Relaxed structures from a DFT study of the etch step (*Ge)(*GeH)2GeF + HF(g) + HF(g) → (*Ge)(*GeH)GeF2 + *GeH2 + HF(g) (HF breaking the Ge-Ge chain bond, with a second HF as the proton's relay) on Ge(110), with one H on each top Ge atom

They can include metastable forms, forms that only their symmetry keeps from distorting, and reference structures, such as a clean host or a free molecule. Many lattices were held, and may come from another functional. Learned potentials proposed many of the starting structures, and made any amorphous part.

A slab (3 F, 60 Ge and 25 H atoms), relaxed in r2SCAN+rVV10 with the first 24 atoms held:
88
Lattice="11.9997 0 0 0 11.3135 0 0 0 25" pbc="T T F"
H 2 0.518 6
H 6 0.518 6
H 10 0.518 6
H 0 3.724 6
H 4 3.724 6
H 8 3.724 6
H 2 6.175 6
H 6 6.175 6
H 10 6.175 6
H 0 9.381 6
H 4 9.381 6
H 8 9.381 6
Ge 2 1.414 7.253
Ge 6 1.414 7.253
Ge 10 1.414 7.253
Ge 0 2.828 7.253
Ge 4 2.828 7.253
Ge 8 2.828 7.253
Ge 2 7.071 7.253
Ge 6 7.071 7.253
Ge 10 7.071 7.253
Ge 0 8.485 7.253
Ge 4 8.485 7.253
Ge 8 8.485 7.253
Ge 1.998 0.001 9.239
Ge 9.999 0.001 9.238
Ge 0.001 4.243 9.241
Ge 4 4.243 9.241
Ge 8 4.245 9.238
Ge 2.001 5.657 9.239
Ge 6 5.658 9.24
Ge 10.001 5.657 9.238
Ge 3.997 9.897 9.24
Ge 8.002 9.896 9.241
Ge 11.998 9.899 9.24
Ge 5.999 11.306 9.229
Ge 1.999 1.413 11.238
Ge 6.001 1.417 11.215
Ge 10.002 1.414 11.235
Ge 0.001 2.834 11.244
Ge 3.999 2.832 11.242
Ge 8.002 2.833 11.236
Ge 2 7.065 11.24
Ge 6 7.065 11.242
Ge 10.001 7.067 11.238
Ge 0.001 8.486 11.239
Ge 4 8.485 11.241
Ge 8 8.485 11.242
Ge 10.004 0 13.231
Ge 0.002 4.242 13.249
Ge 4.002 4.244 13.245
Ge 8.004 4.247 13.232
Ge 1.999 5.662 13.246
Ge 10.005 5.664 13.243
Ge 0 9.892 13.241
Ge 3.994 9.894 13.243
Ge 8.009 9.893 13.247
Ge 1.998 11.312 13.235
Ge 6.001 11.298 13.2
Ge 6.002 5.665 13.254
Ge 6 1.516 15.098
Ge 1.992 1.412 15.222
Ge 10.01 1.408 15.22
Ge -0.001 2.809 15.228
Ge 3.96 2.834 15.247
Ge 8.046 2.835 15.227
Ge 2.004 7.091 15.225
Ge 6.001 7.088 15.24
Ge 9.996 7.087 15.227
Ge 0 8.47 15.225
Ge 4.003 8.478 15.231
Ge 7.999 8.478 15.236
F 6.035 0.332 16.509
H 1.996 0.51 16.479
H 10 0.504 16.473
H 3.979 3.725 16.495
H 8.027 3.744 16.463
H 11.996 3.701 16.493
H 2.004 6.18 16.477
H 5.999 6.171 16.486
H 9.996 6.173 16.477
H 0.001 9.384 16.475
H 3.992 9.396 16.475
H 8.013 9.392 16.484
H 6.961 0.68 17.639
F 6.033 3.175 18.177
F 7.518 1.098 18.303
H 6.642 2.483 18.377

A slab (3 F, 60 Ge and 25 H atoms), relaxed in r2SCAN+rVV10 with the first 24 atoms held:
88
Lattice="11.9997 0 0 0 11.3135 0 0 0 25" pbc="T T F"
H 2 0.518 6
H 6 0.518 6
H 10 0.518 6
H 0 3.724 6
H 4 3.724 6
H 8 3.724 6
H 2 6.175 6
H 6 6.175 6
H 10 6.175 6
H 0 9.381 6
H 4 9.381 6
H 8 9.381 6
Ge 2 1.414 7.253
Ge 6 1.414 7.253
Ge 10 1.414 7.253
Ge 0 2.828 7.253
Ge 4 2.828 7.253
Ge 8 2.828 7.253
Ge 2 7.071 7.253
Ge 6 7.071 7.253
Ge 10 7.071 7.253
Ge 0 8.485 7.253
Ge 4 8.485 7.253
Ge 8 8.485 7.253
Ge 2.007 0.006 9.238
Ge 7.992 4.239 9.235
Ge 11.997 4.234 9.236
Ge 1.997 5.645 9.23
Ge 5.994 5.658 9.239
Ge 9.999 5.655 9.233
Ge 0.012 9.914 9.228
Ge 3.999 9.901 9.246
Ge 7.992 9.903 9.238
Ge 9.997 11.306 9.231
Ge 5.998 0.009 9.259
Ge 4.002 4.231 9.25
Ge 9.994 1.394 11.231
Ge 8.008 2.828 11.234
Ge 11.993 2.805 11.223
Ge 1.99 7.055 11.221
Ge 5.983 7.08 11.228
Ge 10.024 7.132 11.18
Ge 0.021 8.522 11.227
Ge 3.974 8.481 11.242
Ge 7.99 8.494 11.234
Ge 1.997 1.389 11.257
Ge 5.997 1.403 11.295
Ge 3.993 2.809 11.254
Ge 8.092 4.384 13.111
Ge 4.022 4.231 13.24
Ge 11.985 4.237 13.192
Ge 1.994 5.617 13.2
Ge 6.016 5.663 13.213
Ge 10.073 5.759 13.164
Ge 9.978 11.31 13.243
Ge 1.99 0.001 13.283
Ge 3.944 9.813 13.298
Ge 8.007 9.855 13.271
Ge 11.99 9.898 13.258
Ge 5.965 11.199 13.255
H 6.828 2.328 14.703
Ge 8.153 3.034 15.089
Ge 9.961 1.445 15.206
Ge 1.904 1.463 15.25
Ge 11.931 2.854 15.19
Ge 1.956 6.989 15.192
Ge 6 7.028 15.221
Ge 10.005 7.082 15.208
Ge 0.009 8.451 15.226
Ge 3.878 2.885 15.278
Ge 3.957 8.339 15.265
Ge 7.985 8.433 15.251
Ge 5.492 1.063 15.367
F 4.477 11.199 16.226
H 7.882 3.784 16.396
H 11.917 3.77 16.438
H 1.9 6.058 16.429
H 6.035 6.083 16.446
H 10.023 6.102 16.407
H 1.86 0.599 16.525
H 9.879 0.612 16.5
H 3.942 3.772 16.531
H 0.051 9.349 16.485
H 7.988 9.343 16.497
H 3.89 9.092 16.598
F 6.712 1.017 16.687
H 7.575 0.132 17.777
F 8.176 10.978 18.325

A slab (3 F, 60 Ge and 25 H atoms), relaxed in r2SCAN+rVV10 with the first 24 atoms held:
88
Lattice="11.9997 0 0 0 11.3135 0 0 0 25" pbc="T T F"
H 2 0.518 6
H 6 0.518 6
H 10 0.518 6
H 0 3.724 6
H 4 3.724 6
H 8 3.724 6
H 2 6.175 6
H 6 6.175 6
H 10 6.175 6
H 0 9.381 6
H 4 9.381 6
H 8 9.381 6
Ge 2 1.414 7.253
Ge 6 1.414 7.253
Ge 10 1.414 7.253
Ge 0 2.828 7.253
Ge 4 2.828 7.253
Ge 8 2.828 7.253
Ge 2 7.071 7.253
Ge 6 7.071 7.253
Ge 10 7.071 7.253
Ge 0 8.485 7.253
Ge 4 8.485 7.253
Ge 8 8.485 7.253
Ge 2 0 9.236
Ge 10.001 0.001 9.239
Ge 3.999 4.244 9.238
Ge 7.998 4.244 9.239
Ge 11.998 4.242 9.24
Ge 1.998 5.656 9.239
Ge 5.998 5.659 9.239
Ge 9.999 5.657 9.239
Ge 0 9.898 9.241
Ge 3.999 9.897 9.241
Ge 8.004 9.896 9.242
Ge 6.002 11.308 9.232
Ge 1.998 1.414 11.23
Ge 6.001 1.417 11.223
Ge 10.002 1.415 11.238
Ge 0 2.835 11.243
Ge 3.997 2.831 11.235
Ge 8.002 2.834 11.241
Ge 1.997 7.063 11.239
Ge 5.998 7.067 11.24
Ge 10.002 7.065 11.24
Ge 0 8.488 11.242
Ge 3.996 8.483 11.241
Ge 8.001 8.483 11.242
Ge 1.998 0.015 13.231
Ge 10.004 0.003 13.238
Ge 3.997 4.239 13.235
Ge 8.001 4.253 13.237
Ge 1.996 5.66 13.245
Ge 5.994 5.663 13.248
Ge 10.008 5.662 13.246
Ge 0.005 9.899 13.243
Ge 3.981 9.89 13.245
Ge 8.013 9.891 13.245
Ge 5.998 11.281 13.2
Ge 0.002 4.233 13.255
Ge 5.994 1.51 15.086
Ge 1.985 1.404 15.238
Ge 10.011 1.413 15.229
Ge 0.002 2.812 15.246
Ge 3.954 2.83 15.234
Ge 8.035 2.826 15.223
Ge 2.003 7.082 15.23
Ge 5.997 7.094 15.225
Ge 10.002 7.089 15.226
Ge 0.005 8.474 15.227
Ge 3.996 8.479 15.237
Ge 8.001 8.474 15.231
H 1.987 0.443 16.443
H 9.987 0.507 16.482
H 4.029 3.741 16.467
H 7.977 3.707 16.485
H 11.998 3.715 16.5
H 1.996 6.168 16.479
H 5.998 6.182 16.476
H 10.006 6.175 16.475
H 0.005 9.382 16.48
H 3.99 9.393 16.484
H 8.001 9.389 16.477
F 5.999 0.403 16.554
H 4.945 0.363 17.628
F 4.249 0.345 18.29
F 2.605 2.321 18.306
H 3.202 1.594 18.359

A slab (3 F, 60 Ge and 25 H atoms), relaxed in r2SCAN+rVV10 with the first 24 atoms held:
88
Lattice="11.9997 0 0 0 11.3135 0 0 0 25" pbc="T T F"
H 2 0.518 6
H 6 0.518 6
H 10 0.518 6
H 0 3.724 6
H 4 3.724 6
H 8 3.724 6
H 2 6.175 6
H 6 6.175 6
H 10 6.175 6
H 0 9.381 6
H 4 9.381 6
H 8 9.381 6
Ge 2 1.414 7.253
Ge 6 1.414 7.253
Ge 10 1.414 7.253
Ge 0 2.828 7.253
Ge 4 2.828 7.253
Ge 8 2.828 7.253
Ge 2 7.071 7.253
Ge 6 7.071 7.253
Ge 10 7.071 7.253
Ge 0 8.485 7.253
Ge 4 8.485 7.253
Ge 8 8.485 7.253
Ge 2 0 9.238
Ge 10.001 0.001 9.239
Ge 0.001 4.242 9.24
Ge 3.999 4.244 9.238
Ge 7.999 4.244 9.237
Ge 1.999 5.658 9.24
Ge 6 5.658 9.238
Ge 10.001 5.657 9.238
Ge 0.001 9.899 9.239
Ge 3.998 9.897 9.242
Ge 8.002 9.899 9.24
Ge 6 11.309 9.231
Ge 2.003 1.407 11.24
Ge 5.998 1.411 11.224
Ge 10.006 1.414 11.238
Ge 0.005 2.832 11.242
Ge 3.999 2.83 11.235
Ge 8.001 2.826 11.232
Ge 2 7.068 11.238
Ge 6 7.072 11.234
Ge 10.004 7.072 11.233
Ge 0.003 8.491 11.239
Ge 3.999 8.488 11.245
Ge 8.003 8.489 11.24
Ge 10.005 0.004 13.237
Ge 0.007 4.245 13.241
Ge 3.998 4.247 13.229
Ge 8.003 4.264 13.212
Ge 2.001 5.67 13.245
Ge 5.996 5.667 13.235
Ge 10.012 5.668 13.235
Ge 0.004 9.895 13.244
Ge 8.011 9.898 13.242
Ge 2.005 11.307 13.238
Ge 5.997 11.289 13.209
Ge 3.996 9.874 13.265
Ge 5.982 1.473 15.134
Ge 1.989 1.414 15.22
Ge 10.015 1.425 15.227
Ge 0.006 2.823 15.225
Ge 3.962 2.829 15.217
Ge 8.019 2.815 15.178
Ge 2.008 7.071 15.243
Ge 6.019 7.088 15.217
Ge 10.004 7.092 15.215
Ge 0.013 8.465 15.221
Ge 8.008 8.483 15.223
Ge 4.008 8.457 15.262
H 8.017 3.746 16.438
H 6.082 6.157 16.449
H 1.993 0.517 16.479
H 9.978 0.538 16.492
H 0.008 3.723 16.484
H 3.971 3.734 16.461
H 1.977 6.148 16.481
H 10.004 6.172 16.462
H 0.001 9.377 16.472
H 4.015 9.375 16.504
H 8.008 9.39 16.475
F 6.021 0.409 16.554
H 6.83 3.883 17.542
H 4.903 5.102 18.22
F 4.162 5.668 18.153
F 6.247 4.017 18.266

A slab (2 F, 60 Ge and 24 H atoms), relaxed in r2SCAN+rVV10 with the first 24 atoms held:
86
Lattice="11.9997 0 0 0 11.3135 0 0 0 25" pbc="T T F"
H 2 0.518 6
H 6 0.518 6
H 10 0.518 6
H 0 3.724 6
H 4 3.724 6
H 8 3.724 6
H 2 6.175 6
H 6 6.175 6
H 10 6.175 6
H 0 9.381 6
H 4 9.381 6
H 8 9.381 6
Ge 2 1.414 7.253
Ge 6 1.414 7.253
Ge 10 1.414 7.253
Ge 0 2.828 7.253
Ge 4 2.828 7.253
Ge 8 2.828 7.253
Ge 2 7.071 7.253
Ge 6 7.071 7.253
Ge 10 7.071 7.253
Ge 0 8.485 7.253
Ge 4 8.485 7.253
Ge 8 8.485 7.253
Ge 2.007 0.006 9.238
Ge 6.001 0 9.243
Ge 4 4.241 9.244
Ge 7.997 4.24 9.243
Ge 11.997 4.234 9.236
Ge 1.993 5.652 9.233
Ge 5.999 5.657 9.237
Ge 10.003 5.656 9.236
Ge 0.01 9.909 9.232
Ge 3.998 9.898 9.244
Ge 7.999 9.901 9.237
Ge 10 11.309 9.236
Ge 2.004 1.401 11.249
Ge 9.996 1.398 11.238
Ge 3.999 2.821 11.246
Ge 8.007 2.822 11.243
Ge 11.994 2.812 11.227
Ge 1.991 7.057 11.231
Ge 5.995 7.077 11.225
Ge 10.026 7.109 11.202
Ge 0.015 8.522 11.239
Ge 3.983 8.476 11.24
Ge 8.003 8.486 11.229
Ge 5.997 1.407 11.253
Ge 4.035 4.239 13.237
Ge 11.982 4.232 13.206
Ge 8.053 4.309 13.177
Ge 1.994 5.612 13.207
Ge 6.029 5.663 13.212
Ge 10.04 5.721 13.188
Ge 11.998 9.935 13.25
Ge 5.994 11.218 13.198
Ge 2.013 0.013 13.269
Ge 9.97 0.022 13.263
Ge 3.965 9.828 13.282
Ge 8.018 9.859 13.253
Ge 1.956 1.466 15.24
Ge 9.937 1.463 15.243
Ge 11.956 2.825 15.19
Ge 1.972 7.008 15.183
Ge 6.021 7.037 15.214
Ge 10.032 7.112 15.201
Ge 0.033 8.479 15.199
Ge 8.002 8.451 15.242
Ge 5.553 1.025 15.33
Ge 3.951 2.882 15.272
Ge 8.311 3.262 15.338
Ge 3.981 8.352 15.25
H 6.923 3.053 15.948
H 8.97 4.32 16.234
F 4.468 11.215 16.158
H 11.955 3.753 16.431
H 1.91 6.097 16.435
H 6.05 6.093 16.442
H 1.904 0.592 16.51
H 9.924 0.59 16.515
F 6.876 0.76 16.459
H 4.018 3.768 16.528
H 10.091 6.208 16.453
H 0.07 9.361 16.471
H 7.99 9.373 16.481
H 3.909 9.1 16.587

A slab (2 F, 60 Ge and 24 H atoms), relaxed in r2SCAN+rVV10 with the first 24 atoms held:
86
Lattice="11.9997 0 0 0 11.3135 0 0 0 25" pbc="T T F"
H 2 0.518 6
H 6 0.518 6
H 10 0.518 6
H 0 3.724 6
H 4 3.724 6
H 8 3.724 6
H 2 6.175 6
H 6 6.175 6
H 10 6.175 6
H 0 9.381 6
H 4 9.381 6
H 8 9.381 6
Ge 2 1.414 7.253
Ge 6 1.414 7.253
Ge 10 1.414 7.253
Ge 0 2.828 7.253
Ge 4 2.828 7.253
Ge 8 2.828 7.253
Ge 2 7.071 7.253
Ge 6 7.071 7.253
Ge 10 7.071 7.253
Ge 0 8.485 7.253
Ge 4 8.485 7.253
Ge 8 8.485 7.253
Ge 5.999 0.001 9.244
Ge 9.993 0.006 9.238
Ge 0.002 4.234 9.236
Ge 4.002 4.239 9.245
Ge 7.998 4.241 9.245
Ge 1.997 5.656 9.236
Ge 5.999 5.657 9.237
Ge 10.005 5.652 9.233
Ge 4.001 9.901 9.237
Ge 8.002 9.899 9.244
Ge 11.989 9.909 9.232
Ge 1.999 11.308 9.236
Ge 2.002 1.398 11.237
Ge 9.994 1.401 11.249
Ge 0.004 2.812 11.228
Ge 3.991 2.821 11.246
Ge 8 2.822 11.246
Ge 1.973 7.109 11.202
Ge 6.005 7.076 11.226
Ge 10.008 7.055 11.231
Ge 3.996 8.486 11.229
Ge 8.017 8.475 11.239
Ge 11.984 8.522 11.239
Ge 6.002 1.408 11.256
Ge 0.015 4.23 13.208
Ge 7.964 4.238 13.24
Ge 3.943 4.309 13.181
Ge 10.005 5.611 13.208
Ge 1.958 5.722 13.189
Ge 5.97 5.662 13.213
Ge 6.008 11.214 13.198
Ge 2.029 0.023 13.263
Ge 9.985 0.012 13.269
Ge 8.036 9.825 13.281
Ge 0.001 9.936 13.25
Ge 3.981 9.86 13.253
Ge 2.059 1.463 15.246
Ge 10.035 1.46 15.241
Ge 0.036 2.82 15.192
Ge 5.98 7.037 15.216
Ge 10.03 7.008 15.183
Ge 1.969 7.112 15.202
Ge 3.999 8.451 15.241
Ge 11.969 8.48 15.199
Ge 6.434 1.022 15.332
Ge 8.042 2.877 15.275
Ge 3.682 3.266 15.345
Ge 8.021 8.351 15.25
H 5.071 3.059 15.955
H 3.024 4.326 16.24
F 7.503 11.217 16.187
F 5.091 0.759 16.438
H 0.034 3.749 16.432
H 5.948 6.094 16.444
H 10.093 6.097 16.435
H 2.071 0.588 16.516
H 10.085 0.583 16.509
H 7.983 3.762 16.532
H 1.909 6.209 16.454
H 4.01 9.373 16.481
H 11.931 9.362 16.471
H 8.096 9.107 16.583

A slab (2 F, 60 Ge and 24 H atoms), relaxed in r2SCAN+rVV10 with the first 24 atoms held:
86
Lattice="11.9997 0 0 0 11.3135 0 0 0 25" pbc="T T F"
H 2 0.518 6
H 6 0.518 6
H 10 0.518 6
H 0 3.724 6
H 4 3.724 6
H 8 3.724 6
H 2 6.175 6
H 6 6.175 6
H 10 6.175 6
H 0 9.381 6
H 4 9.381 6
H 8 9.381 6
Ge 2 1.414 7.253
Ge 6 1.414 7.253
Ge 10 1.414 7.253
Ge 0 2.828 7.253
Ge 4 2.828 7.253
Ge 8 2.828 7.253
Ge 2 7.071 7.253
Ge 6 7.071 7.253
Ge 10 7.071 7.253
Ge 0 8.485 7.253
Ge 4 8.485 7.253
Ge 8 8.485 7.253
Ge 2.01 0.007 9.237
Ge 4.002 4.234 9.247
Ge 7.993 4.237 9.236
Ge 11.997 4.234 9.234
Ge 1.996 5.646 9.229
Ge 5.996 5.657 9.238
Ge 9.999 5.654 9.232
Ge 0.014 9.917 9.226
Ge 4.002 9.902 9.246
Ge 7.993 9.903 9.238
Ge 9.997 11.307 9.232
Ge 6.002 0.011 9.261
Ge 9.992 1.396 11.231
Ge 8.006 2.829 11.237
Ge 11.994 2.804 11.219
Ge 1.993 7.053 11.221
Ge 5.984 7.08 11.227
Ge 10.026 7.133 11.178
Ge 0.024 8.522 11.222
Ge 3.976 8.479 11.241
Ge 7.991 8.494 11.234
Ge 2.001 1.391 11.255
Ge 5.996 1.402 11.298
Ge 3.996 2.815 11.252
Ge 8.095 4.386 13.115
Ge 4.029 4.226 13.245
Ge 11.988 4.237 13.187
Ge 1.999 5.613 13.199
Ge 6.02 5.664 13.213
Ge 10.077 5.76 13.162
Ge 11.99 9.903 13.25
Ge 9.974 11.309 13.241
Ge 1.993 0 13.28
Ge 3.944 9.811 13.296
Ge 7.997 9.863 13.265
Ge 5.956 11.209 13.266
H 6.82 2.334 14.696
Ge 8.143 3.032 15.091
Ge 1.911 1.462 15.245
Ge 9.956 1.45 15.199
Ge 11.934 2.848 15.18
Ge 1.956 6.985 15.189
Ge 6.003 7.03 15.222
Ge 10.009 7.089 15.203
Ge 7.987 8.439 15.243
Ge 0.015 8.454 15.215
Ge 3.895 2.869 15.28
Ge 3.957 8.337 15.265
Ge 5.507 1.04 15.4
F 4.442 11.201 16.238
H 7.874 3.781 16.399
H 11.921 3.767 16.426
H 1.888 6.058 16.428
H 6.044 6.085 16.448
H 10.026 6.11 16.403
H 1.847 0.593 16.517
H 9.887 0.615 16.495
H 3.938 3.771 16.526
H 0.06 9.35 16.476
H 7.986 9.355 16.488
F 6.755 0.933 16.642
H 3.885 9.088 16.6
